Relaxed structures from a DFT study of the gas-phase abstraction ScCl3 + SiCl3 → ScCl2 + SiCl4

They can include metastable forms and fragments. Learned potentials proposed many of the starting structures.

The reactants' complex (6 Cl, 1 Sc and 1 Si atoms, doublet), relaxed in ωB97X-D3(BJ):
8
pbc="F F F"
Sc -0.388 -0.343 -1.642
Cl 1.707 -0.457 -2.509
Cl -1.02 1.734 -0.803
Cl -2.002 -1.625 -2.596
Cl -0.183 -1.26 0.748
Si 0.031 0.62 1.771
Cl 1.893 1.261 1.3
Cl -0.038 0.071 3.732
